Relaxed structures: Fd-3m LuRh2(110) on R-3m LaSb5O12(10-14)

2 cells of LuRh2(110) on 1 of LaSb5O12(10-14), with [001] along [1-210]; the film is strained by −1.4% and −4.0% in the plane and +2.5% along its normal. The learned potential PET-MAD placed the film on the substrate, for up to three pairs of terminations. DFT then relaxed up to 6 Å on each side of the interface, with the rest of the substrate held and the rest of the film rigid, and the same atoms of each slab alone.

The interface (6 La, 20 Lu, 72 O, 40 Rh and 30 Sb atoms), relaxed in r2SCAN+rVV10:
168
Lattice="7.285 0 0 0 10.0328 0 0 0 48" pbc="T T F"
O 6.77 6.853 6.577
Sb 1.395 6.345 6.861
O 0.045 0.133 7.479
Sb 0.007 2.056 7.546
O 6.149 7.578 7.663
O 1.693 7.929 7.911
O 1.347 5.138 8.45
O 5.78 2.18 8.809
O 5.606 5.07 8.848
Sb 0.101 8.704 8.776
O 1.456 2.24 8.852
La 3.761 3.837 9.057
O 3.626 1.197 9.811
O 5.926 9.453 9.948
Sb 7.187 5.265 9.956
O 1.364 9.505 10.085
O 0.037 7.252 10.162
Sb 5.441 1.246 10.546
Sb 1.82 1.316 10.586
O 3.579 5.37 10.951
Sb 3.642 7.369 10.952
O 4.994 3.119 11.136
O 2.269 3.16 11.137
O 7.256 1.448 11.298
O 5.054 0.375 12.283
O 2.187 0.461 12.341
Sb 3.637 3.921 12.334
O 5.095 7.429 12.284
O 2.218 7.477 12.311
La 0.008 8.916 12.264
O 0 6.421 13.283
O 2.272 4.724 13.487
O 5.013 4.724 13.487
Sb 3.642 0.519 13.691
O 3.642 2.501 13.689
Sb 1.821 6.568 14.032
Sb 5.464 6.568 14.032
O 0 0.602 14.375
Sb 0 2.583 14.373
O 1.371 8.411 14.577
O 5.914 8.411 14.577
O 3.642 6.715 14.781
O 1.438 2.691 15.732
O 5.847 2.691 15.732
La 3.642 4.196 15.751
O 1.438 5.702 15.77
O 5.847 5.702 15.77
Sb 0 9.213 15.751
O 3.642 1.678 16.722
O 1.371 10.014 16.925
O 5.914 10.014 16.925
Sb 0 5.809 17.129
O 0 7.791 17.128
Sb 1.821 1.825 17.47
Sb 5.464 1.825 17.47
O 3.642 5.891 17.813
Sb 3.642 7.873 17.812
O 2.272 3.668 18.015
O 5.013 3.668 18.015
O 0 1.972 18.219
O 2.204 0.959 19.208
O 5.081 0.959 19.208
Sb 3.642 4.47 19.189
O 2.204 7.98 19.171
O 5.081 7.98 19.171
La 0 9.486 19.189
O 0 6.968 20.16
O 2.272 5.271 20.363
O 5.013 5.271 20.363
Sb 3.642 1.066 20.567
O 3.642 3.048 20.566
Sb 1.821 7.114 20.909
Sb 5.464 7.114 20.909
Sb 0 3.13 21.25
O 0 1.149 21.251
O 1.371 8.958 21.454
O 5.914 8.958 21.454
O 3.642 7.261 21.657
O 1.443 3.25 22.615
O 5.871 3.309 22.627
Sb 7.28 9.746 22.611
La 3.629 4.781 22.687
O 1.445 6.262 22.657
O 5.821 6.262 22.668
O 3.668 2.236 23.58
O 1.387 0.501 23.749
O 5.921 0.543 23.76
Sb 7.276 6.342 24.002
O 7.252 8.33 24.015
Sb 1.844 2.328 24.318
Sb 5.501 2.387 24.319
Sb 3.527 8.352 24.929
O 2.245 4.13 24.994
O 4.962 4.148 24.999
O 3.555 6.367 24.964
O 0.037 2.457 25.077
O 2.266 1.345 26
O 5.198 1.472 26.04
La 0.023 10.026 25.986
O 2.013 8.534 26.205
Sb 3.569 4.835 26.264
O 4.93 8.609 26.319
Sb 3.759 1.256 27.281
O 4.974 5.594 27.417
Sb 6.217 7.235 27.358
O 3.489 3.204 27.642
O 2.42 5.539 27.672
Lu 1.776 7.494 28.004
O 3.539 7.744 28.939
Rh 6.938 8.872 29.268
Lu 4.07 5.773 29.405
Rh 6.955 1.284 29.509
Lu 2.389 2.802 29.563
Rh 7.026 6.249 29.638
Rh 7.033 3.769 29.728
Lu 4.133 9.537 29.735
Rh 1.488 0.14 30.788
Rh 5.227 2.475 30.879
Rh 1.577 5.064 30.911
Rh 5.518 7.64 31.117
Lu 0.953 7.635 31.914
Rh 3.465 3.867 32.136
Lu 6.142 0.092 32.221
Rh 3.33 1.358 32.16
Lu 0.693 2.599 32.223
Lu 6.078 5.079 32.195
Rh 3.487 6.372 32.264
Rh 3.47 8.886 32.293
Rh 1.537 0.066 33.492
Rh 5.214 2.556 33.519
Rh 1.602 5.098 33.526
Rh 5.263 7.618 33.638
Lu 4.347 0.071 34.878
Rh 7.055 1.322 34.876
Lu 2.481 2.578 34.878
Rh 7.061 3.83 34.877
Lu 4.347 5.088 34.878
Rh 7.055 6.338 34.876
Lu 2.481 7.595 34.878
Rh 7.061 8.847 34.877
Rh 1.594 0.071 36.214
Rh 5.237 2.58 36.214
Rh 1.594 5.088 36.214
Rh 5.237 7.597 36.214
Rh 3.412 3.83 37.544
Rh 3.412 8.846 37.544
Lu 6.127 0.068 37.602
Rh 3.418 1.322 37.553
Lu 0.7 2.577 37.601
Lu 6.127 5.084 37.602
Rh 3.418 6.339 37.553
Lu 0.7 7.593 37.601
Rh 1.585 0.069 38.853
Rh 5.246 2.579 38.855
Rh 1.585 5.085 38.853
Rh 5.246 7.596 38.855
Rh 7.05 1.318 40.215
Rh 7.062 3.827 40.223
Rh 7.05 6.334 40.215
Rh 7.062 8.843 40.223
Lu 4.421 0.066 40.346
Lu 2.405 2.572 40.349
Lu 4.421 5.082 40.346
Lu 2.405 7.588 40.349
Rh 1.88 0.065 41.403
Rh 4.951 2.575 41.405
Rh 1.88 5.082 41.403
Rh 4.951 7.591 41.405

The strained slab of Fd-3m LuRh2(110) alone (20 Lu and 40 Rh atoms), relaxed in r2SCAN+rVV10:
60
Lattice="7.285 0 0 0 10.0328 0 0 0 25.6" pbc="T T F"
Lu 4.487 0.024 6.97
Rh 7.069 1.277 6.97
Lu 2.364 2.532 6.97
Rh 7.069 3.786 6.973
Lu 4.488 5.04 6.969
Rh 7.069 6.294 6.97
Lu 2.364 7.549 6.969
Rh 7.069 8.802 6.974
Rh 1.655 0.023 8.096
Rh 5.199 2.529 8.097
Rh 1.654 5.039 8.096
Rh 5.198 7.545 8.097
Rh 3.423 1.279 9.492
Rh 3.429 3.788 9.486
Rh 3.423 6.296 9.491
Rh 3.429 8.804 9.487
Lu 6.156 0.023 9.551
Lu 0.696 2.532 9.551
Lu 6.156 5.039 9.551
Lu 0.696 7.548 9.551
Rh 1.577 0.023 10.793
Rh 5.275 2.533 10.793
Rh 1.577 5.04 10.793
Rh 5.275 7.549 10.793
Lu 4.358 0.026 12.162
Rh 7.066 1.277 12.16
Lu 2.492 2.533 12.162
Rh 7.071 3.786 12.161
Lu 4.358 5.043 12.162
Rh 7.066 6.293 12.16
Lu 2.492 7.55 12.162
Rh 7.071 8.802 12.161
Rh 1.605 0.027 13.498
Rh 5.248 2.536 13.498
Rh 1.605 5.043 13.498
Rh 5.248 7.552 13.498
Rh 3.429 1.278 14.837
Rh 3.422 3.785 14.828
Rh 3.429 6.294 14.837
Rh 3.422 8.801 14.828
Lu 6.138 0.023 14.886
Lu 0.711 2.532 14.885
Lu 6.138 5.039 14.886
Lu 0.711 7.549 14.885
Rh 1.595 0.024 16.137
Rh 5.257 2.534 16.139
Rh 1.595 5.041 16.137
Rh 5.257 7.551 16.139
Rh 7.061 1.273 17.499
Rh 7.073 3.782 17.507
Rh 7.061 6.289 17.499
Rh 7.073 8.799 17.507
Lu 4.431 0.021 17.63
Lu 2.415 2.527 17.633
Lu 4.431 5.037 17.63
Lu 2.415 7.543 17.633
Rh 1.891 0.02 18.687
Rh 4.962 2.53 18.689
Rh 1.891 5.037 18.687
Rh 4.962 7.546 18.689

The interface (6 La, 20 Lu, 72 O, 40 Rh and 30 Sb atoms), relaxed in r2SCAN+rVV10:
168
Lattice="7.285 0 0 0 10.0328 0 0 0 50.4" pbc="T T F"
O 6.77 6.853 7.627
Sb 1.395 6.345 7.91
O 0.045 0.133 8.528
Sb 0.007 2.056 8.595
O 6.149 7.578 8.712
O 1.693 7.929 8.96
O 1.347 5.138 9.499
Sb 0.101 8.704 9.825
O 1.456 2.24 9.901
O 5.78 2.18 9.858
O 5.606 5.07 9.897
La 3.761 3.837 10.106
O 3.626 1.197 10.861
Sb 7.187 5.265 11.005
O 5.926 9.453 10.997
O 1.364 9.505 11.133
O 0.037 7.252 11.211
Sb 5.441 1.246 11.595
Sb 1.82 1.316 11.635
O 3.579 5.37 12
Sb 3.642 7.369 12.001
O 4.994 3.119 12.185
O 2.269 3.16 12.186
O 7.256 1.448 12.347
O 5.054 0.375 13.332
O 5.095 7.429 13.332
La 0.008 8.916 13.313
O 2.187 0.461 13.39
Sb 3.637 3.921 13.383
O 2.218 7.477 13.36
O 0 6.421 14.332
O 2.272 4.724 14.536
O 5.013 4.724 14.536
Sb 3.642 0.519 14.74
O 3.642 2.501 14.738
Sb 1.821 6.568 15.081
Sb 5.464 6.568 15.081
O 0 0.602 15.424
Sb 0 2.583 15.422
O 1.371 8.411 15.626
O 5.914 8.411 15.626
O 3.642 6.715 15.83
O 1.438 2.691 16.782
O 5.847 2.691 16.782
La 3.642 4.196 16.8
O 1.438 5.702 16.819
O 5.847 5.702 16.819
Sb 0 9.213 16.8
O 3.642 1.678 17.771
O 1.371 10.014 17.974
O 5.914 10.014 17.974
Sb 0 5.809 18.178
O 0 7.791 18.177
Sb 1.821 1.825 18.519
Sb 5.464 1.825 18.519
O 3.642 5.891 18.862
Sb 3.642 7.873 18.861
O 2.272 3.668 19.064
O 5.013 3.668 19.064
O 0 1.972 19.268
Sb 3.642 4.47 20.238
O 2.204 7.98 20.22
O 5.081 7.98 20.22
La 0 9.486 20.238
O 2.204 0.959 20.257
O 5.081 0.959 20.257
O 0 6.968 21.209
O 2.272 5.271 21.412
O 5.013 5.271 21.412
Sb 3.642 1.066 21.616
O 3.642 3.048 21.615
Sb 1.821 7.114 21.958
Sb 5.464 7.114 21.958
O 0 1.149 22.3
Sb 0 3.13 22.299
O 1.371 8.958 22.503
O 5.914 8.958 22.503
O 3.642 7.261 22.706
O 1.522 3.187 23.58
La 3.683 4.766 23.708
O 1.452 6.277 23.718
O 5.85 6.253 23.689
Sb 7.27 9.758 23.664
O 5.967 3.358 23.772
O 3.791 2.235 24.632
O 1.426 0.487 24.761
O 5.982 0.587 24.88
Sb 7.272 6.347 25.059
O 7.208 8.339 25.055
Sb 1.93 2.322 25.304
Sb 5.575 2.436 25.485
Sb 3.365 8.358 25.635
O 3.734 6.415 25.808
O 2.41 4.129 25.862
O 0.152 2.474 26.145
O 5.103 4.226 26.2
O 2.379 1.362 26.959
O 1.959 8.44 27.026
La 0.109 10.019 27.031
O 4.591 9.097 27.074
Sb 3.578 4.981 27.221
O 5.293 1.644 27.29
O 1.887 5.706 27.897
Sb 3.821 0.62 28.084
O 4.372 6.33 28.482
Sb 6.368 7.12 28.597
O 3.545 3.868 29.009
Lu 2.232 7.522 28.982
Rh 1.655 4.743 29.678
Rh 2.052 0.272 29.763
Rh 7.166 8.718 30.454
Lu 4.288 5.557 30.586
O 3.578 7.515 30.561
Lu 2.895 2.566 30.714
Rh 7.106 6.055 30.744
Rh 7.091 1.086 30.955
Rh 7.199 3.542 31.04
Lu 4.284 9.359 31.081
Rh 1.778 4.84 32.242
Rh 5.402 2.309 32.313
Rh 1.635 9.984 32.308
Rh 5.742 7.462 32.463
Lu 1.184 7.414 33.042
Lu 0.924 2.424 33.515
Lu 6.282 4.914 33.469
Rh 3.534 1.152 33.598
Rh 3.604 3.658 33.557
Rh 3.683 6.161 33.583
Lu 6.358 9.894 33.59
Rh 3.658 8.674 33.687
Rh 5.401 2.387 34.926
Rh 1.765 4.936 34.888
Rh 1.747 9.888 34.915
Rh 5.422 7.399 35.036
Rh 7.241 1.131 36.241
Lu 2.667 2.387 36.243
Rh 7.246 3.639 36.243
Lu 4.533 4.896 36.243
Rh 7.241 6.147 36.241
Lu 2.667 7.404 36.243
Rh 7.246 8.656 36.243
Lu 4.533 9.913 36.243
Rh 1.794 4.896 37.544
Rh 1.794 9.912 37.544
Rh 5.431 2.389 37.609
Rh 5.431 7.406 37.609
Rh 3.604 1.129 38.92
Lu 0.876 2.385 38.905
Rh 3.592 3.631 38.923
Lu 6.311 4.892 38.901
Rh 3.604 6.145 38.92
Lu 0.876 7.402 38.905
Rh 3.592 8.647 38.923
Lu 6.311 9.908 38.901
Rh 1.73 4.898 40.154
Rh 1.73 9.914 40.154
Rh 5.391 2.383 40.321
Rh 5.391 7.399 40.321
Rh 7.252 1.127 41.509
Rh 7.264 3.63 41.498
Rh 7.252 6.144 41.509
Rh 7.264 8.646 41.498
Lu 2.548 2.378 41.619
Lu 4.618 4.888 41.558
Lu 2.548 7.395 41.619
Lu 4.618 9.905 41.558
Rh 2.152 4.887 42.702
Rh 2.152 9.904 42.702

The strained slab of Fd-3m LuRh2(110) alone (20 Lu and 40 Rh atoms), relaxed in r2SCAN+rVV10:
60
Lattice="7.285 0 0 0 10.0328 0 0 0 26.88" pbc="T T F"
Rh 2.132 4.967 6.977
Rh 2.132 9.982 6.978
Lu 2.518 2.459 8.066
Lu 4.587 4.967 8.128
Lu 2.519 7.475 8.066
Lu 4.587 9.984 8.129
Rh 7.244 1.203 8.208
Rh 7.243 3.714 8.2
Rh 7.244 6.219 8.209
Rh 7.243 8.73 8.201
Rh 5.36 2.46 9.369
Rh 5.36 7.476 9.368
Rh 1.731 4.964 9.54
Rh 1.731 9.981 9.541
Rh 3.578 1.204 10.779
Lu 0.867 2.458 10.783
Rh 3.578 3.713 10.781
Lu 6.288 4.967 10.761
Rh 3.578 6.221 10.779
Lu 0.867 7.475 10.783
Rh 3.578 8.729 10.78
Lu 6.288 9.983 10.761
Rh 5.421 2.46 12.081
Rh 1.743 4.968 12.123
Rh 5.42 7.476 12.082
Rh 1.743 9.984 12.123
Rh 7.222 1.203 13.445
Lu 2.648 2.459 13.447
Rh 7.227 3.712 13.447
Lu 4.514 4.969 13.447
Rh 7.222 6.219 13.445
Lu 2.648 7.476 13.447
Rh 7.227 8.728 13.447
Lu 4.514 9.985 13.447
Rh 1.775 4.968 14.748
Rh 1.775 9.985 14.748
Rh 5.412 2.461 14.813
Rh 5.412 7.478 14.813
Rh 3.585 1.201 16.125
Lu 0.857 2.458 16.109
Rh 3.573 3.703 16.127
Lu 6.292 4.964 16.105
Rh 3.585 6.217 16.125
Lu 0.857 7.474 16.109
Rh 3.573 8.72 16.127
Lu 6.292 9.98 16.105
Rh 1.711 4.97 17.358
Rh 1.711 9.987 17.358
Rh 5.372 2.455 17.526
Rh 5.372 7.472 17.526
Rh 7.233 1.2 18.713
Rh 7.245 3.702 18.702
Rh 7.233 6.216 18.713
Rh 7.245 8.718 18.702
Lu 2.529 2.45 18.823
Lu 4.599 4.96 18.762
Lu 2.529 7.467 18.823
Lu 4.599 9.977 18.762
Rh 2.133 4.96 19.906
Rh 2.133 9.976 19.906

The interface (6 La, 20 Lu, 72 O, 40 Rh and 30 Sb atoms), relaxed in r2SCAN+rVV10:
168
Lattice="7.285 0 0 0 10.0328 0 0 0 48" pbc="T T F"
O 6.77 6.853 6.976
Sb 1.395 6.345 7.26
O 0.045 0.133 7.878
Sb 0.007 2.056 7.945
O 6.149 7.578 8.062
O 1.693 7.929 8.31
O 1.347 5.138 8.849
O 5.78 2.18 9.208
O 5.606 5.07 9.247
Sb 0.101 8.704 9.175
O 1.456 2.24 9.251
La 3.761 3.837 9.456
O 3.626 1.197 10.21
O 5.926 9.453 10.347
Sb 7.187 5.265 10.355
O 1.364 9.505 10.483
O 0.037 7.252 10.561
Sb 5.441 1.246 10.945
Sb 1.82 1.316 10.985
O 3.579 5.37 11.35
Sb 3.642 7.369 11.351
O 4.994 3.119 11.535
O 2.269 3.16 11.536
O 7.256 1.448 11.697
O 5.054 0.375 12.682
O 2.187 0.461 12.74
Sb 3.637 3.921 12.733
O 5.095 7.429 12.682
O 2.218 7.477 12.71
La 0.008 8.916 12.663
O 0 6.421 13.682
O 2.272 4.724 13.886
O 5.013 4.724 13.886
Sb 3.642 0.519 14.09
O 3.642 2.501 14.088
Sb 1.821 6.568 14.431
Sb 5.464 6.568 14.431
O 0 0.602 14.774
Sb 0 2.583 14.772
O 1.371 8.411 14.976
O 5.914 8.411 14.976
O 3.642 6.715 15.18
O 1.438 2.691 16.131
O 5.847 2.691 16.131
La 3.642 4.196 16.15
O 1.438 5.702 16.169
O 5.847 5.702 16.169
Sb 0 9.213 16.15
O 3.642 1.678 17.121
O 1.371 10.014 17.324
O 5.914 10.014 17.324
Sb 0 5.809 17.528
O 0 7.791 17.527
Sb 1.821 1.825 17.869
Sb 5.464 1.825 17.869
O 3.642 5.891 18.212
Sb 3.642 7.873 18.211
O 2.272 3.668 18.414
O 5.013 3.668 18.414
O 0 1.972 18.618
O 2.204 0.959 19.607
O 5.081 0.959 19.607
Sb 3.642 4.47 19.588
O 2.204 7.98 19.57
O 5.081 7.98 19.57
La 0 9.486 19.588
O 0 6.968 20.559
O 2.272 5.271 20.762
O 5.013 5.271 20.762
Sb 3.642 1.066 20.966
O 3.642 3.048 20.965
Sb 1.821 7.114 21.308
Sb 5.464 7.114 21.308
Sb 0 3.13 21.649
O 0 1.149 21.65
O 1.371 8.958 21.853
O 5.914 8.958 21.853
O 3.642 7.261 22.056
O 5.794 3.203 22.974
O 1.428 6.22 23.027
Sb 0.017 9.764 23.009
O 1.366 3.297 23.062
La 3.608 4.75 23.063
O 5.84 6.292 23.078
O 3.535 2.186 23.99
O 5.89 0.499 24.137
O 1.317 0.582 24.234
Sb 0.022 6.37 24.398
O 0.186 8.345 24.389
Sb 5.365 2.33 24.704
Sb 1.733 2.424 24.802
Sb 3.82 8.406 25.053
O 4.858 4.145 25.238
O 3.545 6.45 25.221
O 2.204 4.231 25.373
O 7.161 2.475 25.505
O 5.41 8.496 26.178
La 7.208 10.027 26.345
O 4.95 1.37 26.389
O 2.049 1.692 26.631
Sb 3.617 4.994 26.56
O 2.63 9.116 26.559
O 5.338 5.569 27.357
Sb 3.504 0.606 27.532
O 2.301 5.772 27.754
Sb 6.309 7.247 28.063
O 3.754 3.61 28.308
O 4.444 7.798 28.634
Rh 1.734 2.016 29.071
Rh 1.858 7.374 29.192
Rh 5.262 4.806 29.278
Rh 5.09 9.729 29.324
Lu 2.297 4.725 29.566
Lu 4.455 2.377 30.135
Rh 7.154 6.102 30.347
Rh 7.023 1.072 30.379
Rh 7.186 3.536 30.448
Rh 7.186 8.621 30.438
Lu 2.513 9.802 30.478
Lu 4.36 7.146 30.596
Rh 1.745 2.24 31.705
Rh 1.67 7.283 31.843
Rh 5.409 4.764 31.866
Rh 5.433 9.793 31.936
Lu 0.95 4.727 32.892
Lu 6.229 2.284 33.012
Rh 3.519 0.976 33.101
Rh 3.565 3.475 33.069
Lu 6.303 7.234 33.103
Lu 0.801 9.8 33.118
Rh 3.535 5.989 33.167
Rh 3.537 8.503 33.164
Rh 1.708 2.258 34.434
Rh 5.326 4.727 34.522
Rh 1.716 7.257 34.491
Rh 5.317 9.773 34.515
Rh 7.174 0.99 35.774
Lu 4.461 2.247 35.774
Rh 7.169 3.498 35.772
Lu 2.594 4.754 35.774
Rh 7.174 6.006 35.774
Lu 4.461 7.263 35.774
Rh 7.169 8.514 35.772
Lu 2.594 9.77 35.774
Rh 1.704 2.249 37.132
Rh 5.357 4.755 37.133
Rh 1.704 7.265 37.132
Rh 5.357 9.771 37.133
Rh 3.519 0.979 38.441
Lu 6.261 2.241 38.379
Rh 3.54 3.488 38.449
Lu 0.795 4.751 38.379
Rh 3.519 5.995 38.441
Lu 6.261 7.258 38.379
Rh 3.54 8.504 38.449
Lu 0.795 9.767 38.379
Rh 1.726 2.244 39.816
Rh 5.331 4.755 39.822
Rh 1.726 7.261 39.816
Rh 5.331 9.771 39.822
Rh 7.178 0.984 41.013
Lu 4.595 2.241 40.966
Rh 7.167 3.492 41.009
Lu 2.457 4.746 40.966
Rh 7.178 6 41.013
Lu 4.595 7.257 40.966
Rh 7.167 8.508 41.009
Lu 2.457 9.762 40.966

The strained slab of Fd-3m LuRh2(110) alone (20 Lu and 40 Rh atoms), relaxed in r2SCAN+rVV10:
60
Lattice="7.285 0 0 0 10.0328 0 0 0 25.6" pbc="T T F"
Rh 1.983 2.219 6.937
Rh 5.072 4.727 6.938
Rh 1.983 7.235 6.937
Rh 5.072 9.743 6.938
Lu 4.53 2.219 8.004
Lu 2.524 4.728 8.004
Lu 4.53 7.236 8.004
Lu 2.524 9.744 8.004
Rh 7.168 0.967 8.086
Rh 7.172 3.475 8.086
Rh 7.168 5.983 8.086
Rh 7.172 8.492 8.086
Rh 1.675 2.22 9.506
Rh 5.379 4.728 9.506
Rh 1.675 7.236 9.506
Rh 5.379 9.744 9.506
Lu 6.243 2.22 10.71
Lu 0.811 4.728 10.71
Lu 6.243 7.237 10.71
Lu 0.811 9.745 10.71
Rh 3.527 0.966 10.774
Rh 3.528 3.474 10.777
Rh 3.527 5.982 10.774
Rh 3.528 8.49 10.777
Rh 1.717 2.221 12.141
Rh 5.336 4.731 12.143
Rh 1.717 7.238 12.141
Rh 5.336 9.747 12.143
Rh 7.173 0.965 13.433
Lu 4.46 2.222 13.434
Rh 7.167 3.473 13.432
Lu 2.593 4.729 13.434
Rh 7.173 5.981 13.433
Lu 4.46 7.239 13.434
Rh 7.167 8.489 13.432
Lu 2.593 9.746 13.434
Rh 1.702 2.224 14.792
Rh 5.355 4.73 14.793
Rh 1.702 7.241 14.792
Rh 5.355 9.746 14.793
Lu 6.26 2.217 16.039
Lu 0.793 4.726 16.038
Lu 6.26 7.233 16.039
Lu 0.793 9.743 16.038
Rh 3.518 0.955 16.1
Rh 3.539 3.463 16.109
Rh 3.518 5.971 16.1
Rh 3.539 8.48 16.109
Rh 1.724 2.22 17.476
Rh 5.329 4.731 17.481
Rh 1.724 7.236 17.476
Rh 5.329 9.747 17.481
Lu 4.593 2.217 18.625
Lu 2.456 4.721 18.626
Lu 4.593 7.233 18.625
Lu 2.456 9.738 18.626
Rh 7.176 0.96 18.672
Rh 7.165 3.467 18.669
Rh 7.176 5.976 18.672
Rh 7.165 8.484 18.669
